Relaxed structures: P63/mmc InSe(0001) on P-3m1 ZrS2(0001)

7 cells of InSe(0001) on 9 of ZrS2(0001), with [1-540] along [11-20]; the film is strained by +3.6% and +3.6% in the plane and −2.4% along its normal. The learned potential PET-MAD placed the film on the substrate, for up to three pairs of terminations. DFT then relaxed up to 6 Å on each side of the interface, with the rest of the substrate held and the rest of the film rigid, and the same atoms of each slab alone.

The interface (42 In, 72 S, 42 Se and 36 Zr atoms), relaxed in r2SCAN+rVV10:
192
Lattice="11.0336 0 0 -5.5168 9.5554 0 0 0 60.48" pbc="T T F"
S 1.838 1.054 7.618
S 5.516 1.054 7.618
S 9.194 1.054 7.618
S -0.001 4.239 7.618
S 3.677 4.239 7.618
S 7.355 4.239 7.618
S -1.84 7.425 7.618
S 1.838 7.425 7.618
S 5.516 7.425 7.618
Zr 1.835 3.173 9.056
Zr 5.513 3.173 9.056
Zr 9.191 3.173 9.056
Zr -0.004 6.358 9.056
Zr 3.674 6.358 9.056
Zr 7.352 6.358 9.056
Zr -1.843 9.543 9.056
Zr 1.835 9.543 9.056
Zr 5.513 9.543 9.056
S 0 2.119 10.49
S 3.678 2.119 10.49
S 7.356 2.119 10.49
S -1.839 5.305 10.49
S 1.839 5.305 10.49
S 5.517 5.305 10.49
S -3.678 8.49 10.49
S 0 8.49 10.49
S 3.678 8.49 10.49
S 1.839 1.062 13.412
S 5.517 1.062 13.412
S 9.195 1.062 13.412
S 0 4.247 13.412
S 3.678 4.247 13.412
S 7.356 4.247 13.412
S -1.839 7.432 13.412
S 1.839 7.432 13.412
S 5.517 7.432 13.412
Zr 0 0 14.853
Zr 3.678 0 14.853
Zr 7.356 0 14.853
Zr -1.839 3.185 14.853
Zr 1.839 3.185 14.853
Zr 5.517 3.185 14.853
Zr -3.678 6.37 14.853
Zr 0 6.37 14.853
Zr 3.678 6.37 14.853
S 0 2.123 16.293
S 3.678 2.123 16.293
S 7.356 2.123 16.293
S -1.839 5.309 16.293
S 1.839 5.309 16.293
S 5.517 5.309 16.293
S -3.678 8.494 16.293
S 0 8.494 16.293
S 3.678 8.494 16.293
S 1.839 1.062 19.268
S 5.517 1.062 19.268
S 9.195 1.062 19.268
S 0 4.247 19.268
S 3.678 4.247 19.268
S 7.356 4.247 19.268
S -1.839 7.432 19.268
S 1.839 7.432 19.268
S 5.517 7.432 19.268
Zr 0 0 20.709
Zr 3.678 0 20.709
Zr 7.356 0 20.709
Zr -1.839 3.185 20.709
Zr 1.839 3.185 20.709
Zr 5.517 3.185 20.709
Zr -3.678 6.37 20.709
Zr 0 6.37 20.709
Zr 3.678 6.37 20.709
S 0 2.123 22.15
S 3.678 2.123 22.15
S 7.356 2.123 22.15
S -1.839 5.309 22.15
S 1.839 5.309 22.15
S 5.517 5.309 22.15
S -3.678 8.494 22.15
S 0 8.494 22.15
S 3.678 8.494 22.15
S 1.821 1.078 25.075
S 5.531 1.071 25.056
S 9.209 1.071 25.087
S 0 4.251 25.089
S 3.681 4.268 25.087
S 7.373 4.261 25.087
S -1.843 7.42 25.075
S 1.85 7.42 25.088
S 5.515 7.438 25.104
Zr 0.002 0.009 26.539
Zr 3.679 0.009 26.479
Zr 7.359 0 26.503
Zr -1.833 3.19 26.54
Zr 1.845 3.195 26.525
Zr 5.527 3.191 26.505
Zr -3.675 6.378 26.537
Zr 0 6.374 26.528
Zr 3.682 6.375 26.548
S 3.695 2.124 27.926
S 7.357 2.113 27.95
S -0.013 8.507 27.927
S 0.011 2.138 27.983
S -1.838 5.317 27.984
S 1.835 5.311 27.981
S 5.531 5.301 27.977
S -3.663 8.521 27.954
S 3.668 8.504 27.976
Se 10.146 0.475 31.208
Se 6.986 3.222 31.228
Se -0.096 4.567 31.194
Se 3.838 5.939 31.211
Se -3.245 7.288 31.224
Se 3.04 1.831 31.252
Se 0.704 8.671 31.252
In 1.465 0.004 32.405
In 5.419 1.395 32.41
In 9.362 2.754 32.389
In 2.257 4.125 32.398
In 6.196 5.487 32.405
In -0.88 6.832 32.398
In 3.072 8.21 32.407
In 1.474 0.016 35.196
In 5.417 1.385 35.199
In 9.358 2.749 35.188
In 2.264 4.116 35.192
In 6.203 5.48 35.195
In -0.887 6.842 35.193
In 3.056 8.208 35.196
Se 10.145 0.473 36.373
Se 3.052 1.838 36.373
Se 6.993 3.204 36.373
Se -0.1 4.569 36.373
Se 3.84 5.934 36.373
Se -3.253 7.299 36.373
Se 0.688 8.664 36.373
Se 1.477 0.017 39.454
Se 5.418 1.382 39.454
Se 9.358 2.748 39.454
Se 2.265 4.112 39.454
Se 6.206 5.478 39.454
Se -0.887 6.843 39.454
Se 3.054 8.208 39.454
In 10.146 0.473 40.642
In 3.053 1.838 40.642
In 6.994 3.203 40.642
In -0.099 4.568 40.642
In 3.841 5.933 40.642
In -3.252 7.298 40.642
In 0.689 8.663 40.642
In 10.147 0.474 43.44
In 3.054 1.839 43.44
In 6.994 3.204 43.44
In -0.099 4.569 43.44
In 3.842 5.934 43.44
In -3.251 7.3 43.44
In 0.689 8.665 43.44
Se 1.478 0.019 44.627
Se 5.418 1.384 44.627
Se 9.359 2.749 44.627
Se 2.266 4.114 44.627
Se 6.206 5.479 44.627
Se -0.887 6.844 44.627
Se 3.054 8.209 44.627
Se 10.146 0.474 47.709
Se 3.053 1.839 47.709
Se 6.994 3.204 47.709
Se -0.099 4.57 47.709
Se 3.841 5.935 47.709
Se -3.252 7.3 47.709
Se 0.689 8.665 47.709
In 1.477 0.02 48.895
In 5.418 1.385 48.895
In 9.358 2.75 48.895
In 2.265 4.115 48.895
In 6.206 5.48 48.895
In -0.887 6.845 48.895
In 3.054 8.21 48.895
In 1.482 0.021 51.692
In 5.423 1.386 51.692
In 9.363 2.751 51.692
In 2.27 4.116 51.692
In 6.211 5.481 51.692
In -0.882 6.846 51.692
In 3.059 8.211 51.692
Se 10.151 0.477 52.883
Se 3.058 1.842 52.883
Se 6.999 3.207 52.883
Se -0.094 4.572 52.883
Se 3.846 5.937 52.883
Se -3.247 7.302 52.883
Se 0.694 8.667 52.883

The strained slab of P63/mmc InSe(0001) alone (42 In and 42 Se atoms), relaxed in r2SCAN+rVV10:
84
Lattice="11.0336 0 0 -5.5168 9.5554 0 0 0 35.84" pbc="T T F"
Se 10.149 0.472 7.079
Se 3.057 1.837 7.08
Se 6.995 3.203 7.078
Se -0.097 4.566 7.08
Se 3.844 5.932 7.079
Se -3.248 7.298 7.081
Se 0.692 8.662 7.08
In 1.48 0.018 8.27
In 5.421 1.383 8.269
In 9.359 2.747 8.27
In 2.268 4.112 8.27
In 6.209 5.477 8.27
In -0.884 6.842 8.27
In 3.057 8.207 8.269
In 1.474 0.016 11.071
In 5.415 1.381 11.07
In 9.355 2.745 11.071
In 2.263 4.111 11.071
In 6.203 5.476 11.071
In -0.89 6.841 11.072
In 3.05 8.206 11.07
Se 10.143 0.471 12.252
Se 3.05 1.836 12.252
Se 6.99 3.201 12.252
Se -0.103 4.566 12.252
Se 3.838 5.931 12.252
Se -3.255 7.296 12.252
Se 0.685 8.661 12.252
Se 1.475 0.015 15.334
Se 5.416 1.38 15.334
Se 9.356 2.745 15.334
Se 2.263 4.11 15.334
Se 6.204 5.475 15.334
Se -0.89 6.84 15.334
Se 3.051 8.205 15.334
In 10.144 0.47 16.521
In 3.051 1.835 16.521
In 6.991 3.2 16.521
In -0.102 4.565 16.521
In 3.839 5.931 16.521
In -3.254 7.295 16.521
In 0.686 8.661 16.521
In 10.144 0.472 19.319
In 3.051 1.837 19.319
In 6.992 3.202 19.319
In -0.101 4.567 19.319
In 3.839 5.932 19.319
In -3.254 7.297 19.319
In 0.687 8.662 19.319
Se 1.475 0.017 20.506
Se 5.416 1.382 20.506
Se 9.356 2.747 20.506
Se 2.263 4.112 20.506
Se 6.204 5.477 20.506
Se -0.889 6.842 20.506
Se 3.051 8.207 20.506
Se 10.144 0.472 23.588
Se 3.051 1.837 23.588
Se 6.991 3.202 23.588
Se -0.102 4.567 23.588
Se 3.839 5.932 23.588
Se -3.254 7.297 23.588
Se 0.686 8.662 23.588
In 1.475 0.017 24.774
In 5.415 1.382 24.774
In 9.356 2.747 24.774
In 2.263 4.112 24.774
In 6.204 5.478 24.774
In -0.89 6.843 24.774
In 3.051 8.208 24.774
In 1.48 0.019 27.571
In 5.42 1.384 27.571
In 9.361 2.749 27.571
In 2.268 4.114 27.571
In 6.208 5.479 27.571
In -0.885 6.844 27.571
In 3.056 8.209 27.571
Se 10.149 0.475 28.762
Se 3.056 1.84 28.762
Se 6.996 3.205 28.762
Se -0.097 4.57 28.762
Se 3.844 5.935 28.762
Se -3.249 7.3 28.762
Se 0.691 8.665 28.762
